Relaxed surfaces of Ag3BO3 (R32)

Miller indices refer to the conventional cell with roughly a = 9.9 Å, c = 3.4 Å. A slab's termination, or an adsorbate's site, needn't be the most stable one. Unless it was free, the lattice is the bulk crystal's, which may come from another functional.

A (10-11) slab with O2H added as an adsorbate (Ag36B12HO38), relaxed in r2SCAN with the first 48 atoms held:
87
Lattice="5.3357 10.5491 0 -11.8217 0 0 0 0 23.4664" pbc="T T F"
Ag -5.906 6.201 6.442
Ag 0.005 6.201 6.442
O -3.914 6.884 6.473
O 1.997 6.884 6.473
Ag -1.858 8.282 6.575
Ag 4.053 8.282 6.575
B -3.292 5.766 7
B 2.619 5.766 7
O -7.824 5.743 7.053
O -1.913 5.743 7.053
O -2.031 10.321 7.247
O 3.88 10.321 7.247
Ag -4.962 8.721 7.3
Ag 0.949 8.721 7.3
O -3.955 4.649 7.426
O 1.956 4.649 7.426
B -6.296 0.645 7.489
B -0.386 0.645 7.489
O -6.486 1.984 7.534
O -0.575 1.984 7.534
Ag -8.186 3.191 7.481
Ag -2.275 3.191 7.481
O -10.938 0.136 7.725
O -5.027 0.136 7.725
Ag -9.729 1.515 8.949
Ag -3.818 1.515 8.949
Ag -7.061 6.79 8.949
Ag -1.15 6.79 8.949
Ag -5.339 3.99 9.019
Ag 0.572 3.99 9.019
Ag -2.671 9.264 9.019
Ag 3.239 9.264 9.019
O -7.061 3.181 10.074
O -1.15 3.181 10.074
O -4.393 8.456 10.074
O 1.518 8.456 10.074
O -8.231 1.152 10.483
O -2.32 1.152 10.483
B -7.061 1.871 10.483
B -1.15 1.871 10.483
Ag -8.783 4.446 10.483
Ag -2.872 4.446 10.483
O -5.563 6.426 10.483
O 0.348 6.426 10.483
B -4.393 7.145 10.483
B 1.518 7.145 10.483
Ag -6.115 9.721 10.483
Ag -0.204 9.721 10.483
O -5.869 1.275 10.81
O 0.031 1.275 10.819
O 2.719 6.562 10.847
O -3.198 6.55 10.87
Ag 0.405 4.581 11.748
Ag -5.856 4.747 11.904
Ag -10.253 2.046 11.984
Ag -1.743 7.71 12.011
Ag -7.783 7.906 12.049
Ag -3.291 10.215 11.975
Ag 2.489 10.385 12.006
Ag -4.482 2.258 12.069
O -6.317 9.362 12.978
O -7.659 4.17 13.124
B -5.289 8.504 13.315
O -0.246 8.668 13.252
O -3.964 8.764 13.316
O 2.168 8.931 13.401
Ag -6.21 0.116 13.504
Ag 2.671 5.586 13.529
O -5.696 7.184 13.546
B 1.037 8.219 13.546
Ag -0.579 0.684 13.629
B -7.827 2.866 13.572
O -9.086 2.318 13.708
Ag -3.941 5.983 13.662
O -3.431 2.659 13.847
O -6.731 2.112 13.891
O -2.265 4.733 13.932
B -2.25 3.343 13.98
Ag -0.568 5.848 14.039
O 1.156 6.926 14.072
O -1.086 2.671 14.19
Ag 0.94 3.47 14.285
Ag -5.148 3.578 14.767
Ag -6.564 5.958 14.997
H -7.654 2.719 16.093
O -7.909 3.652 16.181
O -6.628 4.299 16.302

A (10-11) slab with Cl added as an adsorbate (Ag36B12ClO36), relaxed in r2SCAN with the first 48 atoms held:
85
Lattice="5.3357 10.5491 0 -11.8217 0 0 0 0 23.4664" pbc="T T F"
Ag -5.906 6.201 6.442
Ag 0.005 6.201 6.442
O -3.914 6.884 6.473
O 1.997 6.884 6.473
Ag -1.858 8.282 6.575
Ag 4.053 8.282 6.575
B -3.292 5.766 7
B 2.619 5.766 7
O -7.824 5.743 7.053
O -1.913 5.743 7.053
O -2.031 10.321 7.247
O 3.88 10.321 7.247
Ag -4.962 8.721 7.3
Ag 0.949 8.721 7.3
O -3.955 4.649 7.426
O 1.956 4.649 7.426
B -6.296 0.645 7.489
B -0.386 0.645 7.489
O -6.486 1.984 7.534
O -0.575 1.984 7.534
Ag -8.186 3.191 7.481
Ag -2.275 3.191 7.481
O -10.938 0.136 7.725
O -5.027 0.136 7.725
Ag -9.729 1.515 8.949
Ag -3.818 1.515 8.949
Ag -7.061 6.79 8.949
Ag -1.15 6.79 8.949
Ag -5.339 3.99 9.019
Ag 0.572 3.99 9.019
Ag -2.671 9.264 9.019
Ag 3.239 9.264 9.019
O -7.061 3.181 10.074
O -1.15 3.181 10.074
O -4.393 8.456 10.074
O 1.518 8.456 10.074
O -8.231 1.152 10.483
O -2.32 1.152 10.483
B -7.061 1.871 10.483
B -1.15 1.871 10.483
Ag -8.783 4.446 10.483
Ag -2.872 4.446 10.483
O -5.563 6.426 10.483
O 0.348 6.426 10.483
B -4.393 7.145 10.483
B 1.518 7.145 10.483
Ag -6.115 9.721 10.483
Ag -0.204 9.721 10.483
O -5.878 1.275 10.816
O 0.053 1.275 10.765
O -3.195 6.561 10.85
O 2.717 6.55 10.853
Ag -5.5 4.591 11.76
Ag 0.016 4.776 11.92
Ag -4.339 2.05 11.982
Ag -7.678 7.702 12.03
Ag 2.597 10.219 11.973
Ag -3.458 10.402 12.011
Ag -10.421 2.294 12.069
Ag -1.901 7.908 12.058
O -0.427 9.338 12.975
O -1.766 4.231 13.157
B 0.608 8.48 13.304
O -6.206 8.655 13.297
O 1.928 8.76 13.299
Ag -0.322 0.112 13.447
O -3.791 8.925 13.384
B -1.908 2.892 13.51
O 0.214 7.16 13.537
Ag -6.508 0.661 13.628
O -0.785 2.132 13.638
Ag -3.27 5.603 13.592
B -4.917 8.215 13.568
O -3.164 2.35 13.704
Ag 1.958 5.944 13.664
O -9.393 2.666 13.872
O -8.181 4.707 13.923
B -8.196 3.318 13.992
Ag -6.497 5.83 14.057
O -4.79 6.934 14.114
O -7.036 2.632 14.205
Ag -5.005 3.421 14.281
Ag 0.724 3.521 14.919
Ag -0.648 6.006 15.068
Cl -0.882 4.278 16.638

A (10-11) slab with Cl added as an adsorbate (Ag36B12ClO36), relaxed in r2SCAN with the first 48 atoms held:
85
Lattice="5.3357 10.5491 0 -11.8217 0 0 0 0 23.4664" pbc="T T F"
Ag -5.906 6.201 6.442
Ag 0.005 6.201 6.442
O -3.914 6.884 6.473
O 1.997 6.884 6.473
Ag -1.858 8.282 6.575
Ag 4.053 8.282 6.575
B -3.292 5.766 7
B 2.619 5.766 7
O -7.824 5.743 7.053
O -1.913 5.743 7.053
O -2.031 10.321 7.247
O 3.88 10.321 7.247
Ag -4.962 8.721 7.3
Ag 0.949 8.721 7.3
O -3.955 4.649 7.426
O 1.956 4.649 7.426
B -6.296 0.645 7.489
B -0.386 0.645 7.489
O -6.486 1.984 7.534
O -0.575 1.984 7.534
Ag -8.186 3.191 7.481
Ag -2.275 3.191 7.481
O -10.938 0.136 7.725
O -5.027 0.136 7.725
Ag -9.729 1.515 8.949
Ag -3.818 1.515 8.949
Ag -7.061 6.79 8.949
Ag -1.15 6.79 8.949
Ag -5.339 3.99 9.019
Ag 0.572 3.99 9.019
Ag -2.671 9.264 9.019
Ag 3.239 9.264 9.019
O -7.061 3.181 10.074
O -1.15 3.181 10.074
O -4.393 8.456 10.074
O 1.518 8.456 10.074
O -8.231 1.152 10.483
O -2.32 1.152 10.483
B -7.061 1.871 10.483
B -1.15 1.871 10.483
Ag -8.783 4.446 10.483
Ag -2.872 4.446 10.483
O -5.563 6.426 10.483
O 0.348 6.426 10.483
B -4.393 7.145 10.483
B 1.518 7.145 10.483
Ag -6.115 9.721 10.483
Ag -0.204 9.721 10.483
O -5.876 1.277 10.835
O 0.032 1.277 10.826
O -3.197 6.543 10.845
O 2.739 6.58 10.82
Ag 0.335 4.531 11.747
Ag -5.824 4.779 11.899
Ag -4.389 2.274 11.969
Ag -1.787 7.718 12.016
Ag -3.342 10.214 11.982
Ag 2.518 10.417 12.034
Ag -10.311 2.058 12.05
Ag -7.811 7.916 12.053
O -7.631 4.103 13.024
O -0.29 8.793 13.147
O -6.35 9.166 13.094
Ag 2.599 5.553 13.23
O -3.968 8.673 13.26
B 0.977 8.296 13.439
B -5.274 8.365 13.437
O 2.113 9.018 13.443
Ag -6.233 0.204 13.564
Ag -0.485 0.606 13.623
B -7.831 2.843 13.579
O -9.079 2.289 13.666
O -3.223 2.537 13.719
O 1.078 6.956 13.766
B -2.095 3.273 13.925
Ag -3.848 5.934 13.887
O -5.563 7.085 13.938
O -0.854 2.695 14.012
Ag -0.596 5.865 13.99
O -6.747 2.161 14.071
O -2.219 4.658 14.08
Ag -5.15 3.613 14.381
Ag 1.077 3.65 14.644
Ag -7.089 6.049 14.971
Cl -8.889 4.899 16.083

A (10-11) slab with CO2H added as an adsorbate (Ag36B12CHO38), relaxed in r2SCAN with the first 48 atoms held:
88
Lattice="5.3357 10.5491 0 -11.8217 0 0 0 0 23.4664" pbc="T T F"
Ag -5.906 6.201 6.442
Ag 0.005 6.201 6.442
O -3.914 6.884 6.473
O 1.997 6.884 6.473
Ag -1.858 8.282 6.575
Ag 4.053 8.282 6.575
B -3.292 5.766 7
B 2.619 5.766 7
O -7.824 5.743 7.053
O -1.913 5.743 7.053
O -2.031 10.321 7.247
O 3.88 10.321 7.247
Ag -4.962 8.721 7.3
Ag 0.949 8.721 7.3
O -3.955 4.649 7.426
O 1.956 4.649 7.426
B -6.296 0.645 7.489
B -0.386 0.645 7.489
O -6.486 1.984 7.534
O -0.575 1.984 7.534
Ag -8.186 3.191 7.481
Ag -2.275 3.191 7.481
O -10.938 0.136 7.725
O -5.027 0.136 7.725
Ag -9.729 1.515 8.949
Ag -3.818 1.515 8.949
Ag -7.061 6.79 8.949
Ag -1.15 6.79 8.949
Ag -5.339 3.99 9.019
Ag 0.572 3.99 9.019
Ag -2.671 9.264 9.019
Ag 3.239 9.264 9.019
O -7.061 3.181 10.074
O -1.15 3.181 10.074
O -4.393 8.456 10.074
O 1.518 8.456 10.074
O -8.231 1.152 10.483
O -2.32 1.152 10.483
B -7.061 1.871 10.483
B -1.15 1.871 10.483
Ag -8.783 4.446 10.483
Ag -2.872 4.446 10.483
O -5.563 6.426 10.483
O 0.348 6.426 10.483
B -4.393 7.145 10.483
B 1.518 7.145 10.483
Ag -6.115 9.721 10.483
Ag -0.204 9.721 10.483
O 0.022 1.264 10.829
O -3.199 6.547 10.848
O -5.917 1.261 10.928
O 2.695 6.556 10.933
Ag 0.314 4.585 11.714
Ag -4.091 2.156 11.769
Ag -5.571 4.536 11.76
Ag 2.874 9.955 11.816
Ag -10.17 2.199 11.861
Ag -7.562 7.559 11.987
Ag -1.876 7.815 11.986
Ag -3.378 10.298 11.969
O -0.476 9.103 13.039
O -6.167 8.719 13.095
O -3.762 8.852 13.37
Ag -0.119 0.215 13.478
O -1.924 4.167 13.504
B -4.935 8.214 13.506
Ag -6.482 0.535 13.593
Ag -3.524 5.536 13.559
O -9.104 2.35 13.7
B 0.542 8.577 13.734
B -1.848 2.795 13.811
O -3.003 2.054 13.884
O 1.667 9.48 13.884
O -0.641 2.215 14.002
Ag -0.724 5.813 13.964
B -8.029 3.088 14.078
O -4.921 6.962 14.127
Ag -4.88 3.167 14.206
O -8.132 4.478 14.204
Ag -6.507 5.703 14.163
Ag 2.3 6.057 14.166
Ag 0.988 3.654 14.256
O 0.605 7.358 14.292
O -6.861 2.467 14.4
H -2.688 0.754 14.718
C 2.625 9.355 14.86
O 3.057 8.299 15.256
O 3.037 10.527 15.269

A (10-11) slab with CO2H added as an adsorbate (Ag36B12CHO38), relaxed in r2SCAN with the first 48 atoms held:
88
Lattice="5.3357 10.5491 0 -11.8217 0 0 0 0 23.4664" pbc="T T F"
Ag -5.906 6.201 6.442
Ag 0.005 6.201 6.442
O -3.914 6.884 6.473
O 1.997 6.884 6.473
Ag -1.858 8.282 6.575
Ag 4.053 8.282 6.575
B -3.292 5.766 7
B 2.619 5.766 7
O -7.824 5.743 7.053
O -1.913 5.743 7.053
O -2.031 10.321 7.247
O 3.88 10.321 7.247
Ag -4.962 8.721 7.3
Ag 0.949 8.721 7.3
O -3.955 4.649 7.426
O 1.956 4.649 7.426
B -6.296 0.645 7.489
B -0.386 0.645 7.489
O -6.486 1.984 7.534
O -0.575 1.984 7.534
Ag -8.186 3.191 7.481
Ag -2.275 3.191 7.481
O -10.938 0.136 7.725
O -5.027 0.136 7.725
Ag -9.729 1.515 8.949
Ag -3.818 1.515 8.949
Ag -7.061 6.79 8.949
Ag -1.15 6.79 8.949
Ag -5.339 3.99 9.019
Ag 0.572 3.99 9.019
Ag -2.671 9.264 9.019
Ag 3.239 9.264 9.019
O -7.061 3.181 10.074
O -1.15 3.181 10.074
O -4.393 8.456 10.074
O 1.518 8.456 10.074
O -8.231 1.152 10.483
O -2.32 1.152 10.483
B -7.061 1.871 10.483
B -1.15 1.871 10.483
Ag -8.783 4.446 10.483
Ag -2.872 4.446 10.483
O -5.563 6.426 10.483
O 0.348 6.426 10.483
B -4.393 7.145 10.483
B 1.518 7.145 10.483
Ag -6.115 9.721 10.483
Ag -0.204 9.721 10.483
O -5.862 1.273 10.77
O 0.031 1.271 10.818
O -3.192 6.551 10.847
O 2.717 6.563 10.852
Ag 0.402 4.578 11.75
Ag -10.264 2.035 12.002
Ag -4.491 2.302 12.025
Ag -5.878 4.791 11.955
Ag -1.771 7.705 12.038
Ag -7.801 7.887 12.05
Ag -3.306 10.224 11.96
Ag 2.466 10.401 12.013
O -6.322 9.222 13.015
O -7.713 4.219 13.124
B -5.239 8.42 13.329
O -0.288 8.68 13.28
O -3.935 8.76 13.284
O 2.128 8.942 13.396
Ag -6.224 0.137 13.456
B -7.836 2.887 13.508
Ag -0.561 0.57 13.627
Ag 2.6 5.602 13.552
O -5.546 7.088 13.625
B 0.997 8.239 13.57
O -6.7 2.155 13.674
O -9.081 2.328 13.716
Ag -3.843 5.894 13.695
O -3.432 2.63 13.802
O -2.189 4.645 13.897
B -2.227 3.251 13.95
Ag -0.557 5.827 14.055
O 1.118 6.961 14.125
O -1.079 2.553 14.177
Ag 0.914 3.444 14.29
Ag -5.187 3.638 14.743
Ag -6.773 6.139 15.002
O -7.896 5.153 16.475
O -6.187 3.697 16.719
C -7.284 4.196 17.033
H -7.797 3.766 17.909
